Relaxed structures: Im-3m Cr(100) on Pm-3m YMg(100)

8 cells of Cr(100) on 5 of YMg(100), with [01-1] along [012]; the film is strained by +1.9% and +1.9% in the plane and −2.1% along its normal. The learned potential PET-MAD placed the film on the substrate, for up to three pairs of terminations. DFT then relaxed up to 6 Å on each side of the interface, with the rest of the substrate held and the rest of the film rigid, and the same atoms of each slab alone.

The interface (Cr64Mg20Y20), relaxed in r2SCAN+rVV10:
104
Lattice="3.8025 7.6049 0 -7.6049 3.8025 0 0 0 40.32" pbc="T T F"
Mg -1.902 1.901 7.276
Mg -5.704 5.703 7.276
Mg -1.902 5.703 7.276
Mg 1.901 5.703 7.276
Mg -1.902 9.506 7.276
Y -3.805 3.802 9.219
Y -0.002 3.802 9.219
Y -3.805 7.605 9.219
Y -0.002 7.605 9.219
Y 3.8 7.605 9.219
Mg -1.9 1.901 11.13
Mg -5.702 5.703 11.13
Mg -1.9 5.703 11.13
Mg 1.903 5.703 11.13
Mg -1.9 9.506 11.13
Y 0 0 13.003
Y -3.803 3.803 13.003
Y 0 3.803 13.003
Y -3.803 7.605 13.003
Y 0 7.605 13.003
Mg -1.901 1.901 14.905
Mg -5.704 5.704 14.905
Mg -1.901 5.704 14.905
Mg 1.901 5.704 14.905
Mg -1.901 9.506 14.905
Y -3.807 7.623 16.726
Y -3.801 11.398 16.709
Y -3.801 3.727 16.803
Y 0.005 3.866 16.809
Y -0.007 7.604 16.828
Mg -5.696 5.692 18.451
Mg -1.791 1.83 18.617
Mg -2.018 5.731 18.588
Mg -2.074 9.46 18.732
Mg 2.068 5.804 18.755
Y -3.611 3.553 20.597
Y -0.114 4.044 20.579
Y -0.113 7.581 20.582
Y -7.311 4.263 20.68
Y -4.058 7.153 20.657
Cr -1.388 2.325 22.82
Cr -2.264 5.302 22.802
Cr 1.521 3.283 22.939
Cr -5.188 4.34 22.942
Cr 0.603 6.1 22.959
Cr -3.153 8.185 23.043
Cr -0.425 9.133 22.979
Cr 3.326 7.035 23.081
Cr 0.521 1.416 24.34
Cr -3.249 3.368 24.311
Cr -0.4 4.26 24.306
Cr -4.173 6.208 24.331
Cr -1.313 7.149 24.346
Cr 2.456 5.194 24.416
Cr 1.475 8.079 24.361
Cr -2.295 10.027 24.42
Cr -1.359 2.382 25.836
Cr -2.289 5.244 25.83
Cr 1.5 3.323 25.866
Cr -5.148 4.301 25.867
Cr 0.554 6.18 25.872
Cr 3.397 7.139 25.909
Cr -3.24 8.089 25.899
Cr -0.396 9.047 25.877
Cr 0.55 1.439 27.324
Cr -3.246 3.342 27.315
Cr -0.4 4.283 27.314
Cr 2.452 5.233 27.342
Cr -4.197 6.186 27.321
Cr -1.345 7.136 27.325
Cr 1.501 8.091 27.329
Cr -2.295 9.994 27.344
Cr -1.348 2.386 28.816
Cr 1.504 3.336 28.816
Cr -5.151 4.287 28.816
Cr -2.299 5.237 28.816
Cr 0.553 6.188 28.816
Cr 3.405 7.139 28.816
Cr -3.249 8.089 28.816
Cr -0.398 9.04 28.816
Cr 0.553 1.435 30.26
Cr -3.249 3.336 30.26
Cr -0.397 4.287 30.26
Cr 2.454 5.237 30.26
Cr -4.2 6.188 30.26
Cr -1.348 7.139 30.26
Cr 1.504 8.089 30.26
Cr -2.299 9.991 30.26
Cr -1.348 2.386 31.705
Cr 1.504 3.336 31.705
Cr -5.151 4.287 31.705
Cr -2.299 5.237 31.705
Cr 0.553 6.188 31.705
Cr 3.405 7.139 31.705
Cr -3.249 8.089 31.705
Cr -0.398 9.04 31.705
Cr 0.553 1.435 33.15
Cr -3.249 3.336 33.15
Cr -0.397 4.287 33.15
Cr 2.454 5.237 33.15
Cr -4.2 6.188 33.15
Cr -1.348 7.139 33.15
Cr 1.504 8.089 33.15
Cr -2.299 9.991 33.15

The strained slab of Im-3m Cr(100) alone (Cr64), relaxed in r2SCAN+rVV10:
64
Lattice="3.8025 7.6049 0 -7.6049 3.8025 0 0 0 24" pbc="T T F"
Cr -1.397 2.388 6.846
Cr 1.455 3.339 6.846
Cr -5.199 4.289 6.846
Cr -2.348 5.24 6.846
Cr 0.504 6.19 6.846
Cr 3.356 7.141 6.846
Cr -3.298 8.092 6.846
Cr -0.446 9.042 6.846
Cr 0.504 1.437 8.294
Cr -3.298 3.339 8.294
Cr -0.446 4.289 8.294
Cr 2.405 5.24 8.294
Cr -4.249 6.191 8.294
Cr -1.397 7.141 8.294
Cr 1.455 8.092 8.294
Cr -2.348 9.993 8.294
Cr -1.397 2.388 9.781
Cr 1.455 3.339 9.781
Cr -5.199 4.289 9.781
Cr -2.348 5.24 9.781
Cr 0.504 6.191 9.781
Cr 3.356 7.141 9.781
Cr -3.298 8.092 9.781
Cr -0.446 9.042 9.781
Cr 0.504 1.438 11.248
Cr -3.298 3.339 11.248
Cr -0.446 4.289 11.248
Cr 2.405 5.24 11.248
Cr -4.249 6.191 11.248
Cr -1.397 7.141 11.248
Cr 1.455 8.092 11.248
Cr -2.348 9.993 11.248
Cr -1.397 2.388 12.722
Cr 1.455 3.339 12.722
Cr -5.199 4.289 12.722
Cr -2.348 5.24 12.722
Cr 0.504 6.191 12.722
Cr 3.356 7.141 12.722
Cr -3.298 8.092 12.722
Cr -0.446 9.042 12.722
Cr 0.504 1.438 14.167
Cr -3.298 3.339 14.167
Cr -0.446 4.289 14.167
Cr 2.405 5.24 14.167
Cr -4.249 6.191 14.167
Cr -1.397 7.141 14.167
Cr 1.455 8.092 14.167
Cr -2.348 9.993 14.167
Cr -1.397 2.388 15.612
Cr 1.455 3.339 15.612
Cr -5.199 4.289 15.612
Cr -2.348 5.24 15.612
Cr 0.504 6.191 15.612
Cr 3.356 7.141 15.612
Cr -3.298 8.092 15.612
Cr -0.446 9.042 15.612
Cr 0.504 1.438 17.057
Cr -3.298 3.339 17.057
Cr -0.446 4.289 17.057
Cr 2.405 5.24 17.057
Cr -4.249 6.191 17.057
Cr -1.397 7.141 17.057
Cr 1.455 8.092 17.057
Cr -2.348 9.993 17.057

The interface (Cr64Mg20Y20), relaxed in r2SCAN+rVV10:
104
Lattice="3.8025 7.6049 0 -7.6049 3.8025 0 0 0 38.4" pbc="T T F"
Y -0.003 0.002 6.7
Y -3.805 3.805 6.7
Y -0.003 3.804 6.7
Y -3.805 7.607 6.7
Y -0.003 7.607 6.7
Mg -1.902 1.904 8.527
Mg -5.704 5.707 8.527
Mg -1.902 5.707 8.527
Mg 1.901 5.707 8.527
Mg -1.902 9.509 8.527
Y -0.004 0.003 10.424
Y -3.807 3.805 10.424
Y -0.004 3.805 10.424
Y -3.807 7.607 10.424
Y -0.004 7.607 10.424
Mg -1.901 1.901 12.316
Mg -5.704 5.704 12.316
Mg -1.901 5.704 12.316
Mg 1.901 5.704 12.316
Mg -1.901 9.506 12.316
Y 0 0 14.218
Y -3.803 3.803 14.218
Y 0 3.803 14.218
Y -3.803 7.605 14.218
Y 0 7.605 14.218
Mg -5.778 5.837 16.229
Mg -1.929 5.753 16.243
Mg -1.468 1.874 16.309
Mg 1.986 5.626 16.274
Mg -2.392 9.428 16.38
Y -3.849 3.609 17.474
Y 0.051 7.785 17.5
Y -0.045 3.626 18.676
Y -4.21 7.671 18.686
Y -6.897 4.13 18.989
Mg 1.814 6.584 19.719
Mg -1.693 9.04 19.726
Mg -2.568 2.01 19.783
Mg -1.234 6.142 19.755
Mg -3.79 4.917 20.047
Cr -5.76 5.979 21.549
Cr -0.86 1.149 21.627
Cr -1.818 4.005 21.649
Cr 0.949 4.911 21.603
Cr 0.034 7.823 21.635
Cr -3.773 9.733 21.577
Cr -4.736 3.094 21.69
Cr -2.885 6.97 21.674
Cr -2.814 2.119 23.021
Cr -6.63 4.034 23.025
Cr -3.787 4.998 23.022
Cr -0.939 5.938 23.023
Cr 1.927 6.865 23.008
Cr -4.745 7.845 23.037
Cr -1.873 8.8 23.037
Cr 0.021 3.076 23.055
Cr -0.93 1.174 24.54
Cr -4.725 3.085 24.548
Cr -1.884 4.034 24.543
Cr 0.967 4.986 24.534
Cr -5.681 5.935 24.527
Cr -2.832 6.891 24.547
Cr 0.025 7.833 24.537
Cr -3.781 9.738 24.531
Cr -2.83 2.13 26.001
Cr 0.02 3.08 26.007
Cr -6.632 4.032 26.001
Cr -3.781 4.987 26.003
Cr -0.93 5.935 26.001
Cr 1.923 6.883 26
Cr -4.735 7.838 26.003
Cr -1.879 8.787 26.002
Cr -0.929 1.182 27.489
Cr -4.732 3.083 27.489
Cr -1.88 4.034 27.489
Cr 0.972 4.984 27.489
Cr -5.682 5.935 27.489
Cr -2.83 6.885 27.489
Cr 0.021 7.836 27.489
Cr -3.781 9.737 27.489
Cr -2.831 2.132 28.934
Cr 0.021 3.083 28.934
Cr -6.633 4.034 28.934
Cr -3.781 4.984 28.934
Cr -0.929 5.935 28.934
Cr 1.923 6.885 28.934
Cr -4.732 7.836 28.934
Cr -1.88 8.787 28.934
Cr -0.929 1.182 30.379
Cr -4.732 3.083 30.379
Cr -1.88 4.034 30.379
Cr 0.972 4.984 30.379
Cr -5.682 5.935 30.379
Cr -2.83 6.885 30.379
Cr 0.021 7.836 30.379
Cr -3.781 9.737 30.379
Cr -2.831 2.132 31.824
Cr 0.021 3.083 31.824
Cr -6.633 4.034 31.824
Cr -3.781 4.984 31.824
Cr -0.929 5.935 31.824
Cr 1.923 6.885 31.824
Cr -4.732 7.836 31.824
Cr -1.88 8.787 31.824
